Relaxed point defects in Ag2HgSnSe4 (I-4)

Each is one defect in a periodic cell, named by the atoms that it adds and removes. Nearby atoms may have rearranged, and its site needn't be the most stable one. Unless it was free, the lattice is the bulk crystal's, which may come from another functional.

Ag in place of one Se atom (Ag13Hg6Se23Sn6, charge -1), relaxed in r2SCAN+rVV10:
48
Lattice="3.05 -9.15 -5.958 3.05 9.15 -5.958 9.15 -3.05 5.958" pbc="T T T"
Hg 7.341 0.445 -9.489
Ag 6.422 -2.803 -9.016
Ag 6.014 3.046 -8.567
Se 4.901 -4.386 -7.579
Se 7.817 -1.34 -7.382
Se 4.566 1.37 -7.225
Ag 3.206 -3.116 -6.031
Ag 9.322 -3.091 -6.016
Sn 6.191 -0.115 -5.866
Sn 5.95 -6.14 -5.841
Ag 3.332 -6.844 -5.287
Se 7.748 -4.624 -4.599
Se 4.647 4.614 -4.553
Se 13.647 -4.727 -4.525
Se 10.766 -1.474 -4.488
Se 7.653 1.506 -4.516
Se 4.647 -1.553 -4.425
Hg 6.327 -3.123 -3.009
Hg 12.202 -3.107 -2.959
Ag 9.111 -0.043 -2.991
Ag 3.323 0.133 -2.943
Hg 6.083 3.03 -2.927
Ag 8.964 -6.14 -2.84
Hg 12.318 3.088 -2.823
Se 7.632 -8.012 -1.67
Se 7.847 4.578 -1.583
Se 1.863 -1.569 -1.47
Se 10.66 1.482 -1.476
Se 10.834 -10.584 -1.431
Se 4.71 -4.613 -1.394
Se 10.625 -4.637 -1.428
Se 7.707 -1.54 -1.336
Se 4.642 1.598 -1.289
Ag 6.385 -6.338 -0.108
Ag 12.21 5.741 -0.126
Sn 9.174 -9.135 -0.038
Sn 9.22 -3.087 0.048
Sn 9.099 2.967 -0.048
Sn 3.268 -3.088 0.108
Ag 12.122 -0.037 0.121
Ag 5.969 -0.225 0.224
Se 7.54 1.585 1.438
Se 10.814 -7.748 1.463
Se 7.716 -4.624 1.469
Se 10.65 -1.64 1.601
Se 4.284 -1.47 1.766
Ag 6.22 -2.909 2.799
Hg 9.29 0.311 2.944

Ag in place of one Se atom (Ag13Hg6Se23Sn6, charge -3), relaxed in r2SCAN+rVV10:
48
Lattice="3.05 -9.15 -5.958 3.05 9.15 -5.958 9.15 -3.05 5.958" pbc="T T T"
Hg 8.033 0.244 -9.179
Ag 6.333 2.523 -9.193
Ag 6.116 -2.805 -9.121
Se 4.629 -4.422 -7.661
Se 4.644 1.442 -7.345
Se 7.567 -1.633 -7.227
Sn 5.642 -6.38 -6.159
Ag 9.427 -3.03 -5.872
Sn 6.078 -0.082 -5.859
Ag 3.054 3.069 -5.937
Ag 3.585 -8.371 -5.531
Se 7.506 -4.705 -4.84
Se 13.893 -4.293 -4.735
Se 4.5 -1.534 -4.453
Se 7.635 1.465 -4.517
Se 4.587 4.673 -4.515
Se 10.827 -1.458 -4.344
Ag 6.112 -6.328 -3.177
Ag 8.97 -6.221 -3.091
Hg 6.17 -3.187 -3.073
Hg 6.088 3.082 -2.981
Hg 12.274 -3.253 -2.909
Ag 3.038 0.023 -2.901
Ag 9.121 -0.024 -2.932
Se 4.453 -4.666 -1.551
Se 7.602 -7.946 -1.539
Se 10.531 -4.706 -1.497
Se 4.6 1.544 -1.454
Se 10.65 1.566 -1.484
Se 7.78 4.564 -1.511
Se 10.902 -10.749 -1.38
Se 7.603 -1.595 -1.434
Se 1.438 -1.271 -1.237
Ag 6.191 -6.177 -0.174
Sn 9.295 -9.171 0.013
Ag 12.171 -6.265 -0.003
Sn 9.143 -3.108 -0.027
Sn 3.078 -2.948 -0.015
Ag 5.828 -0.269 0.102
Sn 9.235 3.106 0.065
Se 7.529 1.53 1.277
Se 7.637 -4.578 1.44
Se 10.618 -1.606 1.416
Se 10.813 -7.793 1.672
Se 4.266 -1.508 1.777
Hg 9.042 0.14 2.928
Ag 6.195 -2.921 2.955
Hg 9.298 -5.992 3.101

Ag in place of one Se atom (Ag13Hg6Se23Sn6, charge -2, atomic moments summing to 0.7 μB), loosely relaxed in r2SCAN+rVV10:
48
Lattice="3.05 -9.15 -5.958 3.05 9.15 -5.958 9.15 -3.05 5.958" pbc="T T T"
Hg 8.063 0.236 -9.183
Ag 6.349 2.515 -9.16
Ag 6.103 -2.786 -9.132
Se 4.652 -4.412 -7.655
Se 4.644 1.434 -7.369
Se 7.557 -1.644 -7.24
Sn 5.636 -6.385 -6.167
Ag 9.398 -3.042 -5.906
Sn 6.076 -0.086 -5.87
Ag 3.055 3.03 -5.945
Ag 3.575 -8.394 -5.565
Se 7.482 -4.718 -4.805
Se 13.816 -4.357 -4.757
Se 4.494 -1.52 -4.457
Se 7.64 1.467 -4.548
Se 4.574 4.66 -4.512
Se 10.804 -1.469 -4.361
Ag 6.11 -6.327 -3.168
Ag 8.96 -6.196 -3.056
Hg 6.178 -3.13 -3.075
Hg 6.084 3.048 -3
Hg 12.26 -3.258 -2.908
Ag 3.038 0.033 -2.901
Ag 9.112 -0.013 -2.947
Se 7.658 -7.972 -1.521
Se 10.533 -4.697 -1.48
Se 4.439 -4.608 -1.54
Se 4.597 1.545 -1.453
Se 10.654 1.552 -1.481
Se 7.764 4.561 -1.534
Se 10.845 -10.69 -1.36
Se 7.621 -1.58 -1.425
Se 1.51 -1.344 -1.226
Ag 6.201 -6.177 -0.204
Ag 12.189 -6.254 -0.011
Sn 9.145 -3.101 -0.01
Sn 3.092 -2.984 0.047
Sn 9.203 3.086 0.008
Sn 9.283 -9.165 0.073
Ag 5.866 -0.231 0.096
Se 7.537 1.576 1.297
Se 10.607 -1.6 1.449
Se 7.638 -4.586 1.45
Se 10.839 -7.798 1.664
Se 4.293 -1.487 1.757
Hg 9.064 0.172 2.933
Ag 6.196 -2.923 2.957
Hg 9.296 -6.007 3.093

Ag in place of one Sn atom (Ag13Hg6Se24Sn5, charge -3), relaxed in r2SCAN+rVV10:
48
Lattice="3.05 -9.15 -5.958 3.05 9.15 -5.958 9.15 -3.05 5.958" pbc="T T T"
Ag 6.056 0.043 -11.763
Ag 6.14 -3.094 -8.959
Hg 9.073 -0.265 -8.902
Se 4.624 -4.592 -7.409
Se 7.509 -1.574 -7.423
Se 4.705 1.588 -7.42
Sn 6.113 -6.118 -5.959
Ag 9.015 -3.087 -6.009
Ag 3.087 -2.981 -5.962
Sn 12.122 -0.005 -5.983
Ag 3.144 2.998 -5.967
Ag 6.104 0.003 -5.921
Ag 9.232 2.978 -5.888
Sn 6.125 6.025 -5.947
Se 10.6 -1.492 -4.582
Se 7.532 -4.621 -4.454
Se 4.475 -1.401 -4.5
Se 7.753 1.39 -4.513
Se 4.664 4.573 -4.457
Se 4.636 -7.543 -4.446
Se 13.657 -4.633 -4.404
Hg 5.806 -2.979 -3.054
Hg 6.371 2.94 -3.085
Ag 2.955 -6.027 -3.047
Ag 9.147 -6.049 -2.966
Ag 9.118 6.111 -2.988
Hg 12.268 -2.758 -2.929
Ag 2.99 -0.064 -2.883
Ag 9.182 -0.004 -2.901
Hg 12.211 3.007 -2.938
Se 7.665 -7.692 -1.565
Se 10.653 -4.492 -1.514
Se 7.681 -1.638 -1.515
Se 4.517 1.601 -1.531
Se 10.612 -10.662 -1.442
Se 4.537 -4.66 -1.415
Se 10.648 1.527 -1.365
Se 7.685 4.586 -1.405
Se 1.52 -1.574 -1.329
Ag 6.171 0.049 -0.143
Sn 9.172 -3.057 -0.013
Sn 9.174 3.089 0.02
Se 10.611 -7.622 1.339
Se 4.633 -1.569 1.329
Se 7.628 1.601 1.442
Se 7.671 -4.519 1.474
Se 10.675 -1.583 1.463
Hg 9.162 0.001 2.968

Ag in place of one Sn atom (Ag13Hg6Se24Sn5, charge -2, atomic moments summing to 0.8 μB), relaxed in r2SCAN+rVV10:
48
Lattice="3.05 -9.15 -5.958 3.05 9.15 -5.958 9.15 -3.05 5.958" pbc="T T T"
Ag 6.063 0.041 -11.775
Ag 6.138 -3.098 -8.977
Hg 9.082 -0.238 -8.914
Se 4.624 -4.584 -7.408
Se 7.485 -1.551 -7.441
Se 4.723 1.564 -7.416
Sn 6.117 -6.109 -5.965
Ag 9.017 -3.06 -6.012
Ag 3.08 -2.984 -5.961
Sn 12.139 -0.004 -5.985
Ag 3.14 2.997 -5.963
Ag 6.11 -0.001 -5.915
Ag 9.229 2.981 -5.912
Sn 6.118 6.038 -5.944
Se 10.612 -1.487 -4.564
Se 4.64 -7.541 -4.454
Se 7.541 -4.601 -4.463
Se 4.49 -1.419 -4.499
Se 7.737 1.424 -4.516
Se 4.659 4.566 -4.455
Se 13.66 -4.632 -4.416
Ag 2.966 -6.051 -3.053
Ag 9.138 -6.043 -2.974
Hg 5.827 -2.995 -3.03
Hg 6.348 2.944 -3.041
Hg 12.261 -2.799 -2.918
Ag 2.997 -0.077 -2.896
Ag 9.167 0.004 -2.929
Hg 12.212 3.021 -2.944
Se 7.671 -7.689 -1.558
Se 10.646 -4.503 -1.504
Se 7.684 -1.625 -1.513
Se 4.511 1.588 -1.524
Se 10.614 -10.669 -1.443
Se 4.523 -4.657 -1.41
Se 10.646 1.516 -1.384
Se 7.683 4.598 -1.401
Se 1.522 -1.568 -1.335
Ag 6.165 0.042 -0.134
Sn 9.171 -3.049 -0.008
Sn 9.166 3.076 0.023
Se 4.624 -1.567 1.35
Se 10.621 -7.636 1.362
Se 7.621 1.597 1.446
Se 7.67 -4.521 1.464
Se 10.685 -1.587 1.469
Ag 6.078 -3.046 2.96
Hg 9.159 0.004 2.974

Hg in place of one Se atom (Ag12Hg7Se23Sn6, charge +2), relaxed in r2SCAN+rVV10:
48
Lattice="3.05 -9.15 -5.958 3.05 9.15 -5.958 9.15 -3.05 5.958" pbc="T T T"
Ag 6.121 -3.116 -9.012
Ag 5.852 3.211 -8.663
Hg 9.358 -0.287 -8.626
Se 4.625 -4.57 -7.457
Se 7.467 -1.57 -7.404
Se 4.58 1.412 -7.428
Sn 6.127 -6.04 -6.03
Ag 3.104 -3.027 -5.989
Ag 9.235 -2.987 -6.038
Sn 6.082 0.011 -5.903
Sn 6.101 6.089 -5.939
Se 7.633 -4.567 -4.597
Se 4.579 -1.47 -4.479
Se 10.69 -1.411 -4.504
Se 7.666 1.458 -4.521
Se 4.609 4.57 -4.529
Se 13.664 -4.68 -4.424
Hg 4.384 -7.717 -4.344
Ag 9.098 -6.032 -3.057
Hg 12.058 -3.096 -2.997
Hg 6.156 -3.035 -3.01
Ag 3.078 0.013 -2.967
Hg 6.21 3.068 -3.014
Ag 9.15 0.009 -2.932
Se 10.692 -10.579 -1.473
Se 7.744 -7.621 -1.454
Se 4.564 -4.536 -1.455
Se 4.52 1.588 -1.504
Se 10.657 1.553 -1.474
Se 7.737 4.589 -1.476
Se 10.575 -4.61 -1.435
Se 1.617 -1.499 -1.422
Se 7.679 -1.528 -1.448
Ag 11.922 5.873 -0.181
Ag 6.097 0.055 -0.081
Sn 9.219 -9.134 0.04
Ag 6.133 -6.111 -0.017
Sn 9.144 -3.047 -0.001
Ag 12.189 -0.026 -0.029
Sn 9.153 3.023 -0.024
Se 10.693 -1.609 1.443
Se 4.581 -1.533 1.417
Se 7.598 1.606 1.425
Se 10.732 -7.63 1.461
Se 7.616 -4.502 1.453
Hg 9.194 0.053 2.84
Hg 9.152 -6.034 2.976
Ag 6.146 -2.969 2.97

Hg in place of one Sn atom (Ag12Hg7Se24Sn5, charge -2), relaxed in r2SCAN+rVV10:
48
Lattice="3.05 -9.15 -5.958 3.05 9.15 -5.958 9.15 -3.05 5.958" pbc="T T T"
Ag 6.069 0.034 -11.816
Ag 6.084 -3.101 -8.977
Hg 9.084 -0.17 -8.904
Se 7.563 -1.631 -7.467
Se 4.646 1.625 -7.453
Se 4.619 -4.605 -7.411
Sn 6.116 -6.11 -5.961
Ag 9.076 -3.088 -5.961
Ag 3.071 -3.016 -5.972
Hg 6.122 0 -5.96
Sn 12.135 -0.009 -5.975
Sn 6.119 6.044 -5.95
Ag 3.101 3.018 -5.933
Ag 9.22 3.023 -5.914
Se 4.626 -7.553 -4.475
Se 7.557 -4.627 -4.46
Se 10.633 -1.488 -4.544
Se 4.457 -1.443 -4.475
Se 7.766 1.444 -4.473
Se 4.643 4.589 -4.469
Se 13.667 -4.629 -4.45
Hg 6.287 2.967 -3.063
Ag 9.146 -6.076 -2.971
Ag 3.016 -6.035 -3.045
Hg 5.904 -2.984 -3.048
Hg 12.213 3.022 -2.961
Ag 9.113 6.115 -2.986
Hg 12.263 -2.872 -2.928
Ag 2.995 -0.029 -2.882
Ag 9.194 -0.016 -2.898
Se 7.665 -7.675 -1.529
Se 10.636 -4.523 -1.5
Se 7.683 -1.611 -1.493
Se 4.526 1.584 -1.503
Se 10.604 -10.663 -1.446
Se 4.538 -4.622 -1.43
Se 1.532 -1.572 -1.36
Se 10.651 1.539 -1.386
Se 7.682 4.578 -1.423
Ag 6.151 0.027 -0.091
Sn 9.168 -3.059 -0.011
Sn 9.161 3.075 0.005
Se 10.619 -7.648 1.367
Se 4.602 -1.566 1.367
Se 7.631 1.595 1.442
Se 7.665 -4.504 1.475
Se 10.666 -1.59 1.467
Hg 9.146 -0.007 2.968

Hg in place of one Sn atom (Ag12Hg7Se24Sn5, charge -1, atomic moments summing to 0.8 μB), relaxed in r2SCAN+rVV10:
48
Lattice="3.05 -9.15 -5.958 3.05 9.15 -5.958 9.15 -3.05 5.958" pbc="T T T"
Ag 6.076 0.029 -11.827
Ag 6.095 -3.098 -8.992
Hg 9.094 -0.162 -8.906
Se 7.546 -1.613 -7.47
Se 4.625 -4.592 -7.415
Se 4.667 1.609 -7.445
Sn 6.113 -6.103 -5.96
Ag 9.076 -3.079 -5.985
Ag 3.066 -3.013 -5.983
Sn 12.148 -0.008 -5.977
Ag 3.096 3.018 -5.955
Hg 6.12 -0.012 -5.904
Sn 6.115 6.054 -5.941
Se 4.625 -7.554 -4.474
Se 7.566 -4.608 -4.469
Se 4.464 -1.469 -4.461
Se 10.632 -1.49 -4.546
Se 7.76 1.476 -4.468
Se 4.634 4.576 -4.472
Se 13.671 -4.62 -4.447
Ag 3.006 -6.052 -3.058
Ag 9.14 -6.073 -2.986
Hg 5.922 -3.006 -3.011
Hg 6.263 2.972 -3.02
Hg 12.214 3.029 -2.958
Hg 12.253 -2.88 -2.911
Ag 2.993 -0.035 -2.902
Ag 9.192 -0.012 -2.931
Se 7.671 -7.671 -1.528
Se 10.629 -4.528 -1.5
Se 7.694 -1.599 -1.495
Se 4.515 1.572 -1.497
Se 10.605 -10.673 -1.445
Se 4.518 -4.63 -1.427
Se 1.538 -1.565 -1.365
Se 10.642 1.534 -1.401
Se 7.691 4.587 -1.424
Ag 6.148 0.018 -0.096
Ag 6.165 -6.125 0.018
Sn 9.172 -3.053 -0.003
Sn 9.158 3.071 0.018
Se 10.627 -7.646 1.376
Se 4.603 -1.564 1.378
Se 7.625 1.587 1.442
Se 7.665 -4.512 1.467
Se 10.678 -1.58 1.468
Ag 6.074 -3.041 2.957
Hg 9.141 -0.004 2.983

Sn in place of one Se atom (Ag12Hg6Se23Sn7, charge -2), loosely relaxed in r2SCAN+rVV10:
48
Lattice="3.05 -9.15 -5.958 3.05 9.15 -5.958 9.15 -3.05 5.958" pbc="T T T"
Ag 6.388 -2.795 -8.969
Ag 5.537 3.089 -8.664
Se 4.835 -4.422 -7.582
Se 7.773 -1.342 -7.379
Se 4.414 1.348 -7.134
Sn 5.941 -6.164 -5.96
Ag 3.211 -3.124 -5.978
Ag 9.226 -2.958 -5.906
Sn 6.178 -0.073 -5.906
Ag 3.005 3.196 -5.823
Se 7.709 -4.71 -4.67
Se 13.66 -4.69 -4.487
Se 7.643 1.516 -4.514
Se 4.675 4.721 -4.548
Sn 4.016 -7.471 -4.362
Se 4.661 -1.518 -4.43
Se 10.772 -1.418 -4.432
Hg 6.078 -9.005 -3.665
Hg 6.195 -3.3 -3.084
Ag 3.11 0.067 -3.026
Hg 6.094 3.082 -2.997
Ag 9.017 -6.163 -2.907
Hg 12.146 -3.133 -2.949
Ag 9.116 0.01 -2.944
Ag 9.373 6.09 -2.708
Se 7.59 -7.848 -1.555
Se 4.489 -4.766 -1.636
Se 7.639 -1.616 -1.52
Se 4.549 1.586 -1.473
Se 10.62 1.585 -1.465
Se 10.795 -10.545 -1.403
Se 10.576 -4.655 -1.404
Se 1.688 -1.489 -1.447
Se 7.7 4.572 -1.43
Ag 6.187 -6.163 -0.151
Sn 3.271 -3.079 -0.072
Ag 12.145 5.912 -0.054
Sn 9.178 -9.08 -0.007
Sn 9.12 -3.062 -0.023
Ag 5.991 -0.1 -0.027
Sn 9.072 2.984 0.033
Se 7.544 -4.502 1.394
Se 7.523 1.518 1.446
Se 10.608 -7.514 1.455
Se 10.592 -1.587 1.457
Se 4.752 -1.77 1.577
Hg 9.135 -5.909 3.024
Hg 9.246 0.204 2.992

Sn in place of one Se atom (Ag12Hg6Se23Sn7, charge -1, atomic moments summing to 0.6 μB), loosely relaxed in r2SCAN+rVV10:
48
Lattice="3.05 -9.15 -5.958 3.05 9.15 -5.958 9.15 -3.05 5.958" pbc="T T T"
Ag 6.368 -2.853 -8.951
Ag 5.718 3.154 -8.681
Se 4.8 -4.423 -7.546
Se 7.75 -1.389 -7.371
Se 4.518 1.36 -7.276
Ag 3.175 -3.095 -5.988
Sn 5.93 -6.141 -5.921
Ag 9.184 -3.023 -5.928
Sn 6.168 -0.071 -5.92
Ag 3.039 3.077 -5.905
Se 7.657 -4.686 -4.595
Sn 4.001 -7.595 -4.474
Se 13.664 -4.722 -4.483
Se 4.623 -1.496 -4.451
Se 10.736 -1.446 -4.477
Se 7.629 1.503 -4.511
Se 4.627 4.664 -4.543
Hg 6.063 -8.902 -3.418
Hg 6.189 -3.162 -3.047
Hg 12.127 -3.13 -2.993
Ag 9.132 0.016 -2.974
Ag 3.14 0.078 -2.994
Hg 6.083 3.047 -2.977
Ag 9.054 -6.13 -2.924
Ag 9.251 6.07 -2.851
Se 10.705 -10.553 -1.517
Se 7.675 -7.784 -1.479
Se 4.541 -4.654 -1.515
Se 7.68 -1.571 -1.479
Se 10.637 1.549 -1.464
Se 10.597 -4.629 -1.415
Se 1.697 -1.497 -1.436
Se 4.533 1.605 -1.422
Se 7.695 4.553 -1.438
Ag 11.971 5.865 -0.207
Ag 6.195 -6.159 -0.061
Sn 9.206 -9.13 0.017
Sn 3.173 -3.082 -0.009
Sn 9.156 -3.051 -0.004
Ag 6.04 -0.063 -0.021
Sn 9.098 2.984 0.006
Se 7.624 -4.52 1.433
Se 7.552 1.552 1.443
Se 10.654 -7.563 1.461
Se 4.655 -1.687 1.509
Se 10.638 -1.583 1.477
Hg 9.164 -5.981 3.049
Hg 9.265 0.204 2.961

Sn in place of one Ag atom (Ag11Hg6Se24Sn7, charge +3), loosely relaxed in r2SCAN+rVV10:
48
Lattice="3.05 -9.15 -5.958 3.05 9.15 -5.958 9.15 -3.05 5.958" pbc="T T T"
Ag 6.035 -3.114 -8.937
Hg 9.401 -0.316 -8.658
Se 4.628 1.475 -7.565
Se 4.554 -4.593 -7.402
Se 7.511 -1.598 -7.397
Sn 6.1 -6.013 -5.985
Sn 12.25 -0.129 -5.976
Sn 6.19 0.039 -5.951
Ag 3.109 3.032 -6.029
Ag 3.06 -9.073 -5.879
Ag 9.193 -3.073 -5.931
Sn 5.974 6.074 -5.904
Ag 3.1 -3.088 -5.837
Se 7.706 -4.722 -4.476
Se 13.741 -4.661 -4.536
Se 10.601 -1.372 -4.473
Se 4.565 -1.349 -4.528
Se 7.604 1.564 -4.5
Se 4.542 4.562 -4.465
Se 4.659 -7.577 -4.358
Hg 11.96 -3.238 -3.274
Hg 6.327 -2.866 -3.314
Sn 3.071 -6.1 -2.984
Ag 2.996 0.059 -2.984
Ag 9.246 -6.126 -2.868
Ag 9.004 0.059 -2.912
Hg 6.083 3.055 -2.848
Hg 11.981 3.322 -2.764
Se 4.509 -4.486 -1.589
Se 10.676 -10.712 -1.508
Se 10.62 1.503 -1.473
Se 7.721 4.586 -1.463
Se 7.753 -7.659 -1.391
Se 10.707 -4.581 -1.388
Se 1.593 -1.464 -1.413
Se 7.613 -1.549 -1.432
Se 4.444 1.526 -1.414
Ag 6.036 -6.099 -0.097
Sn 9.167 -3.043 -0.046
Ag 6.099 0.056 0.01
Sn 9.147 3.022 -0.021
Se 7.616 -4.547 1.338
Se 4.579 -1.622 1.37
Se 10.695 -1.568 1.376
Se 7.624 1.597 1.45
Se 10.64 -7.689 1.573
Ag 6.129 -3.072 2.92
Hg 9.167 -0.009 2.872

Sn in place of one Ag atom (Ag11Hg6Se24Sn7, charge +2, atomic moments summing to 0.7 μB), relaxed in r2SCAN+rVV10:
48
Lattice="3.05 -9.15 -5.958 3.05 9.15 -5.958 9.15 -3.05 5.958" pbc="T T T"
Ag 6.085 -3.04 -8.986
Hg 9.209 -0.177 -8.792
Se 4.616 -4.55 -7.408
Se 7.502 -1.562 -7.382
Se 4.692 1.537 -7.419
Sn 6.141 -6.06 -6.025
Ag 9.131 -3.083 -5.959
Ag 3.066 -3 -5.939
Sn 6.088 -0.003 -5.921
Sn 12.149 0.047 -5.919
Ag 3.097 2.995 -5.929
Sn 6.16 6.016 -5.898
Se 4.664 -7.582 -4.47
Se 7.587 -4.628 -4.491
Se 13.614 -4.601 -4.453
Se 10.632 -1.457 -4.529
Se 4.558 -1.442 -4.469
Se 7.642 1.467 -4.523
Se 4.575 4.616 -4.483
Hg 12.025 2.957 -3.102
Ag 3.04 -6.087 -3.036
Ag 9.117 -6.078 -2.981
Hg 6.104 -3.005 -2.983
Ag 9.134 0.017 -2.954
Hg 6.116 3.009 -3.013
Ag 3.045 -0.004 -2.882
Ag 9.169 6.108 -2.927
Hg 12.086 -2.872 -2.849
Se 10.624 -10.52 -1.536
Se 7.668 -7.627 -1.475
Se 4.519 -4.568 -1.499
Se 10.616 -4.579 -1.473
Se 1.592 -1.677 -1.498
Se 7.661 4.566 -1.477
Se 7.683 -1.527 -1.448
Se 4.55 1.527 -1.439
Se 10.64 1.493 -1.409
Sn 9.107 3.026 -0.064
Ag 6.084 -6.087 -0.03
Sn 9.142 -3.066 -0.028
Ag 6.139 -0.002 0.036
Se 10.669 -7.654 1.434
Se 7.589 -4.487 1.43
Se 10.714 -1.663 1.436
Se 4.589 -1.585 1.454
Se 7.632 1.613 1.474
Hg 9.351 0.1 2.784
Sn 9.148 -3.05 5.915

Sn in place of one Hg atom (Ag12Hg5Se24Sn7, charge +2), loosely relaxed in r2SCAN+rVV10:
48
Lattice="3.05 -9.15 -5.958 3.05 9.15 -5.958 9.15 -3.05 5.958" pbc="T T T"
Ag 6.072 -3.003 -8.902
Se 4.592 -4.582 -7.456
Se 7.579 -1.462 -7.421
Se 4.631 1.526 -7.445
Sn 6.064 -6.006 -5.953
Ag 9.13 -3.06 -5.997
Sn 6.004 -0.05 -5.991
Sn 12.185 -0.008 -5.962
Ag 3.047 -3.06 -5.938
Ag 15.231 -3.038 -5.947
Ag 3.089 3.028 -5.926
Ag 9.158 3.077 -5.905
Se 4.614 -7.57 -4.565
Se 7.651 -4.639 -4.512
Se 13.688 -4.623 -4.523
Se 4.577 -1.5 -4.468
Se 10.648 -1.485 -4.541
Se 7.56 1.489 -4.457
Se 4.649 4.618 -4.426
Hg 6.122 -9.086 -2.987
Ag 3.071 -6.126 -3.022
Hg 6.154 -3.061 -2.968
Hg 12.143 -3.048 -2.973
Ag 3 -0.05 -2.966
Ag 9.203 -0.002 -2.957
Sn 6.104 3.033 -2.987
Ag 9.13 -6.103 -2.924
Se 10.578 -10.69 -1.454
Se 4.536 -4.602 -1.48
Se 7.699 -1.53 -1.46
Se 10.692 1.528 -1.456
Se 4.544 1.584 -1.524
Se 7.656 4.486 -1.512
Se 7.65 -7.617 -1.411
Se 10.617 -4.572 -1.437
Se 1.572 -1.566 -1.406
Sn 3.15 -3.028 -0.045
Sn 9.157 -3.047 0.002
Ag 6.141 0.019 -0.017
Sn 9.198 2.943 0.04
Se 10.669 -7.711 1.443
Se 4.576 -1.527 1.438
Se 7.64 -4.492 1.48
Se 10.672 -1.584 1.464
Se 7.605 1.589 1.485
Hg 9.194 -6.087 2.918
Ag 6.06 -3.025 2.958
Hg 9.112 -0.062 2.971

Hg in place of one Ag atom (Ag31Hg17Se64Sn16, charge +1), relaxed in r2SCAN+rVV10:
128
Lattice="0 -12.2 -11.9161 -12.2 0 -11.9161 12.2 0 -11.9161" pbc="T T T"
Se -1.524 -10.741 -31.242
Sn 0.029 -12.193 -29.769
Se -4.584 -10.735 -28.328
Se 1.523 -10.711 -28.325
Se -1.523 -7.588 -28.32
Hg 0.001 -9.154 -26.768
Hg 6.095 -9.162 -26.822
Ag -3.055 -6.103 -26.804
Se -7.697 -10.653 -25.281
Se -1.591 -10.669 -25.273
Se 4.522 -10.663 -25.278
Se -4.524 -7.642 -25.277
Se 1.591 -7.634 -25.272
Se -1.58 -4.563 -25.284
Ag -6.084 -12.188 -23.882
Ag -0.003 -6.099 -23.854
Sn 3.055 -9.155 -23.827
Sn 9.155 -9.179 -23.844
Sn -3.052 -9.146 -23.827
Sn 3.045 -3.057 -23.827
Se -10.611 -10.682 -22.375
Se -4.56 -10.625 -22.382
Se 1.532 -10.612 -22.377
Se 7.616 -10.592 -22.372
Se -7.611 -7.706 -22.375
Se -1.528 -7.688 -22.378
Se 4.564 -7.675 -22.385
Se -4.566 -4.509 -22.374
Se 1.54 -4.525 -22.372
Se -1.518 -1.608 -22.393
Ag 0.002 -9.152 -20.851
Ag 6.059 -9.147 -20.852
Hg -3.044 -6.104 -20.881
Hg 3.051 -6.114 -20.852
Ag -0.013 -3.092 -20.859
Hg -3.052 -12.196 -20.849
Ag -6.063 -9.159 -20.849
Hg 9.064 -6.044 -20.779
Ag -6.099 -3.051 -20.849
Hg 3.138 -0.085 -20.77
Se -7.535 -10.689 -19.308
Se -1.461 -10.694 -19.319
Se 4.622 -10.699 -19.325
Se -10.677 -7.565 -19.321
Se -4.625 -7.604 -19.325
Se 1.463 -7.61 -19.319
Se 7.535 -7.623 -19.307
Se -7.568 -4.585 -19.307
Se -1.476 -4.602 -19.316
Se 4.64 -4.596 -19.327
Se -4.633 -1.516 -19.307
Se 1.441 -1.53 -19.326
Sn 6.096 -12.191 -17.868
Ag -9.118 -9.161 -17.891
Ag -3.045 -9.153 -17.908
Ag 3.05 -9.146 -17.906
Ag 9.132 -9.142 -17.887
Sn -6.095 -6.107 -17.868
Sn 0.006 -6.095 -17.865
Sn 6.089 -6.092 -17.85
Sn 12.169 -6.109 -17.852
Ag -3.042 -3.057 -17.894
Ag 3.06 -3.055 -17.906
Sn 6.115 -0.014 -17.846
Se -4.574 -10.731 -16.413
Se 1.53 -10.743 -16.426
Se -7.615 -7.565 -16.41
Se -1.526 -7.557 -16.425
Se 4.576 -7.567 -16.412
Se -10.691 -4.649 -16.428
Se -4.583 -4.634 -16.42
Se 1.524 -4.63 -16.419
Se 7.62 -4.632 -16.416
Se -7.613 -1.467 -16.42
Se -1.507 -1.452 -16.424
Se 4.58 -1.472 -16.413
Hg 0.002 -9.152 -14.967
Hg 6.104 -9.145 -14.91
Ag -9.151 -6.098 -14.895
Ag -3.053 -6.098 -14.901
Ag 3.046 -6.101 -14.893
Hg -6.099 -3.054 -14.911
Hg 0.009 -3.056 -14.91
Hg 6.1 -3.056 -14.904
Ag -3.05 -0.005 -14.893
Ag 3.053 -0.001 -14.893
Se -1.562 -10.659 -13.377
Se -4.503 -7.651 -13.361
Se 1.559 -7.644 -13.37
Se -7.686 -4.555 -13.37
Se -1.585 -4.554 -13.374
Se 4.516 -4.561 -13.365
Se -4.514 -1.551 -13.368
Se -10.614 -1.55 -13.374
Se 1.581 -1.54 -13.367
Se 7.682 -1.541 -13.366
Ag -6.111 -6.108 -11.964
Ag 0.018 -6.063 -11.959
Sn 3.049 -9.125 -11.928
Ag 6.107 -6.089 -11.944
Sn 9.144 -3.059 -11.927
Sn -3.043 -3.048 -11.909
Sn 3.059 -3.039 -11.925
Ag 0.007 0 -11.939
Ag 6.098 -0.008 -11.942
Se -1.579 -7.622 -10.468
Se -4.578 -4.522 -10.479
Se 1.523 -4.484 -10.467
Se -7.617 -1.582 -10.487
Se -1.538 -1.575 -10.459
Se 4.57 -1.589 -10.459
Hg 3.124 -6.023 -9.04
Hg 9.074 -0.09 -9.042
Hg 3.044 -0.007 -8.965
Hg 0.003 -9.152 -8.943
Ag -6.1 -3.051 -8.946
Ag 0.002 -3.009 -8.935
Se -1.449 -4.583 -7.413
Se -4.639 -1.512 -7.409
Se 1.476 -1.502 -7.401
Ag -3.053 -3.049 -5.99
Ag 3.045 -3.043 -5.977
Sn -0.002 -0.006 -5.949
Se -1.519 -1.475 -4.504
Hg -0.005 -3.053 -2.993
Ag -3.045 -0.007 -2.987
Ag 3.054 -0.007 -2.989
Ag -0.004 -0.021 -0.048
